Relaxed surfaces of NaTlF4 (P4/mmm)

Miller indices refer to the conventional cell with roughly a = 3.7 Å, c = 5.4 Å. A slab's termination, or an adsorbate's site, needn't be the most stable one. Unless it was free, the lattice is the bulk crystal's, which may come from another functional.

A (101) slab (20 F, 5 Na and 5 Tl atoms), relaxed in r2SCAN+rVV10:
30
Lattice="3.7483 0 0 0 6.5918 0 0 0 28.7749" pbc="T T F"
F 0 0.339 7.297
F 1.874 3.108 7.307
Na 0 4.402 8.08
Tl 1.874 1.221 8.247
F 1.874 5.697 8.889
F 0 2.25 9.061
F 1.874 1.108 10.547
F 0 4.621 10.479
Na 0 2.322 11.318
Tl 1.874 5.614 11.277
F 0 0.046 12.065
F 1.874 3.524 12.063
F 0 2.459 13.624
F 1.874 5.583 13.602
Na 0 0.198 14.387
Tl 1.874 3.493 14.387
F 1.874 1.404 15.173
F 0 4.528 15.15
F 0 0.349 16.71
F 1.874 3.462 16.712
Tl 1.874 1.373 17.497
Na 0 4.665 17.457
F 1.874 5.879 18.227
F 0 2.366 18.295
F 0 4.737 19.714
F 1.874 1.29 19.886
Tl 1.874 5.766 20.528
Na 0 2.585 20.695
F 0 0.056 21.478
F 1.874 3.879 21.467

A (100) slab (32 F, 8 Na and 8 Tl atoms), relaxed in r2SCAN+rVV10:
48
Lattice="3.7483 0 0 0 10.8447 0 0 0 29.8131" pbc="T T F"
F 1.874 3.93 7.481
F 1.874 6.915 7.481
Na 0 5.422 7.559
F 0 1.571 8.918
F 0 9.274 8.918
Tl 1.874 2.823 9.266
Tl 1.874 8.022 9.266
F 0 4.092 9.459
F 0 6.753 9.459
Na 0 0 10.823
F 1.874 1.434 10.943
F 1.874 9.41 10.943
F 1.874 4.008 11.299
Na 0 5.422 11.335
F 1.874 6.836 11.299
F 0 1.401 12.844
F 0 9.444 12.844
Tl 1.874 2.677 13.017
Tl 1.874 8.168 13.017
F 0 3.96 13.178
F 0 6.885 13.178
Na 0 0 14.785
F 1.874 1.419 14.791
F 1.874 9.426 14.791
F 1.874 4.003 15.022
Na 0 5.422 15.028
F 1.874 6.841 15.022
F 0 1.462 16.635
F 0 9.382 16.635
Tl 1.874 2.745 16.796
Tl 1.874 8.099 16.796
F 0 4.021 16.969
F 0 6.823 16.969
Na 0 0 18.478
F 1.874 1.414 18.515
F 1.874 9.431 18.515
F 1.874 3.988 18.87
F 1.874 6.857 18.87
Na 0 5.422 18.99
F 0 1.33 20.354
F 0 9.514 20.354
Tl 1.874 2.599 20.547
Tl 1.874 8.245 20.547
F 0 3.852 20.895
F 0 6.993 20.895
Na 0 0 22.254
F 1.874 1.493 22.332
F 1.874 9.352 22.332

A (102) slab (40 F, 10 Na and 10 Tl atoms), relaxed in r2SCAN+rVV10:
60
Lattice="7.4966 0 0 0 9.252 0 0 0 25.8038" pbc="T T F"
F 0 2.748 7.396
F 3.748 2.97 7.395
Na 0 0.5 7.502
F 1.859 5.318 8.345
F 5.638 5.318 8.345
F 1.884 1.045 8.494
F 5.613 1.045 8.494
Tl 1.906 3.233 8.644
Tl 5.591 3.233 8.644
F 0 8.581 9.405
Na 3.748 6.196 9.532
Na 0 6.161 9.559
F 3.748 8.557 9.564
F 0 3.859 9.725
F 3.748 3.912 9.799
Tl 1.897 0.04 10.603
Tl 5.599 0.04 10.603
F 1.873 2.279 10.74
F 5.624 2.279 10.74
F 1.84 7.073 10.682
F 5.656 7.073 10.682
F 0 0.693 11.627
F 3.748 0.761 11.714
F 0 5.557 11.846
F 3.748 5.606 11.843
Na 0 3.16 11.878
Na 3.748 3.154 11.914
F 1.869 8.516 12.811
F 5.627 8.516 12.811
Tl 1.874 6.285 12.902
Tl 5.622 6.285 12.902
F 1.879 4.054 12.992
F 5.617 4.054 12.992
Na 0 0.165 13.89
Na 3.748 0.159 13.926
F 0 6.965 13.961
F 3.748 7.013 13.957
F 0 2.558 14.09
F 3.748 2.625 14.177
F 1.876 1.04 15.064
F 5.621 1.04 15.064
F 1.908 5.497 15.122
F 5.589 5.497 15.122
Tl 1.851 3.278 15.2
Tl 5.646 3.278 15.2
F 0 8.659 16.005
F 3.748 8.712 16.078
F 0 4.014 16.24
Na 3.748 6.409 16.245
Na 0 6.375 16.272
F 3.748 3.989 16.399
Tl 1.843 0.086 17.16
Tl 5.654 0.086 17.16
F 1.865 2.274 17.31
F 5.632 2.274 17.31
F 1.89 7.253 17.459
F 5.607 7.253 17.459
Na 3.748 2.819 18.302
F 0 0.348 18.409
F 3.748 0.57 18.407

A (001) slab (24 F, 6 Na and 6 Tl atoms), relaxed in r2SCAN+rVV10:
36
Lattice="5.3009 0 0 0 5.3009 0 0 0 31.087" pbc="T T F"
Na 0 0 7.78
F 1.326 1.326 8.834
F 3.975 1.326 8.834
F 1.326 3.975 8.834
F 3.975 3.975 8.834
Tl 2.65 0 10.12
Tl 0 2.65 10.12
F 1.324 1.324 11.405
F 3.977 1.324 11.405
F 1.324 3.977 11.405
F 3.977 3.977 11.405
Na 0 0 12.834
Na 2.65 2.65 12.83
F 1.325 1.325 14.258
F 3.976 1.325 14.258
F 1.325 3.976 14.258
F 3.976 3.976 14.258
Tl 2.65 0 15.543
Tl 0 2.65 15.543
F 1.325 1.325 16.829
F 3.976 1.325 16.829
F 1.325 3.976 16.829
F 3.976 3.976 16.829
Na 0 0 18.257
Na 2.65 2.65 18.253
F 1.326 1.326 19.682
F 3.974 1.326 19.682
F 1.326 3.974 19.682
F 3.974 3.974 19.682
Tl 2.65 0 20.967
Tl 0 2.65 20.967
F 1.324 1.324 22.253
F 3.977 1.324 22.253
F 1.324 3.977 22.253
F 3.977 3.977 22.253
Na 2.65 2.65 23.307

A (101) slab (28 F, 7 Na and 7 Tl atoms), relaxed in r2SCAN+rVV10 with the first 14 atoms held:
42
Lattice="3.7483 0 0 0 6.5918 0 0 0 34.9415" pbc="T T F"
Na 0 0.198 14.387
Tl 1.874 3.493 14.387
F 0 4.551 15.118
F 1.874 1.371 15.198
F 0 0.305 16.74
F 1.874 3.485 16.66
Tl 1.874 1.362 17.471
Na 0 4.658 17.471
F 0 2.419 18.202
F 1.874 5.831 18.282
F 1.874 1.354 19.743
F 0 4.765 19.823
Na 0 2.527 20.554
Tl 1.874 5.822 20.554
F 0 0.325 7.306
F 1.874 3.096 7.31
Na 0 4.39 8.088
Tl 1.874 1.21 8.252
F 1.874 5.683 8.901
F 0 2.243 9.063
F 1.874 1.105 10.547
F 0 4.604 10.497
Na 0 2.314 11.324
Tl 1.874 5.61 11.283
F 0 0.05 12.057
F 1.874 3.509 12.083
F 0 2.438 13.649
F 1.874 5.593 13.585
F 0 0.286 21.293
F 1.874 3.723 21.357
F 0 2.675 22.884
F 1.874 5.807 22.859
Na 0 0.41 23.618
Tl 1.874 3.706 23.659
F 1.874 1.619 24.395
F 0 4.711 24.444
F 0 0.481 25.879
F 1.874 3.633 26.041
Tl 1.874 1.514 26.689
Na 0 4.926 26.854
F 0 2.399 27.635
F 1.874 6.22 27.632
